Computed properties of Sn2Si2SbPAs2 (C2)

This crystal was derived from CdSiPAs (I212121; itself a constructed crystal) by replacing 50% of the P by Sb in an ordered pattern, then replacing Cd by Sn.

Method
r2SCAN: meta-GGA DFT (VASP), gave the structure
PBEsol: plane-wave DFT (GPAW), relaxed for itself
PET-OMAD-S: machine-learned potential, relaxed for itself

Computing times, on virtual CPUs of a shared Intel Xeon server
Method | k-points | One run
r2SCAN (VASP) | 8×8×8 | not given
r2SCAN (GPAW) | 8×8×8 | 15 min on 8 CPUs
PBEsol (GPAW) | 8×8×8 | 3.4 min on 8 CPUs
MS2 (VASP) | 8×8×8 | not given
HSE06 (VASP) | 8×8×8 | not given
PET-OMAD-S | n/a | under 1 s on 1 CPU
One run is the wall time to compute the 8-atom cell from scratch, at fixed geometry with those k-points, plus any analysis of its bands, orbitals and charges, which differs between methods. HSE06 (VASP) takes its exact exchange from every second k-point along each axis.

The cell's proportions changed by 62% as it relaxed. A machine-learned potential finds that this structure, once disturbed, distorts and gains at least 58 meV per atom. The formation energy's elemental references include orthorhombic P. The density of states is a broadened average over interpolated bands, and can be 20% or more from the value at the Fermi level itself.

Structure
data_Sn2Si2SbPAs2
_symmetry_space_group_name_H-M 'C2'
_symmetry_Int_Tables_number 5
_cell_length_a 10.495
_cell_length_b 6.768
_cell_length_c 6.995
_cell_angle_alpha 90
_cell_angle_beta 126.1
_cell_angle_gamma 90
loop_
_atom_site_label
_atom_site_fract_x
_atom_site_fract_y
_atom_site_fract_z
Si1 0.372 0.232 0.1079
Sb1 0 0.9348 0.5
P1 0 0.5555 0
As1 0.2504 0.9848 0.1829
Sn1 0.1468 0.2881 0.3612

Properties
Property | Method and value
Formation energy (eV/atom) | r2SCAN gives 0.128, PBEsol gives 0.103, PET-OMAD-S gives 0.107
Volume per atom (Å³) | r2SCAN gives 25.09, PBEsol gives 23.81, PET-OMAD-S gives 24.35
Density of states at E_F (states/eV per atom) | r2SCAN gives 0.13, PBEsol gives 0.20

It has no band gap in r2SCAN. It has none in HSE06 either.

Stability
At 0 K, PET-OMAD-S finds it unstable against strain. In r2SCAN it is unstable against its elements.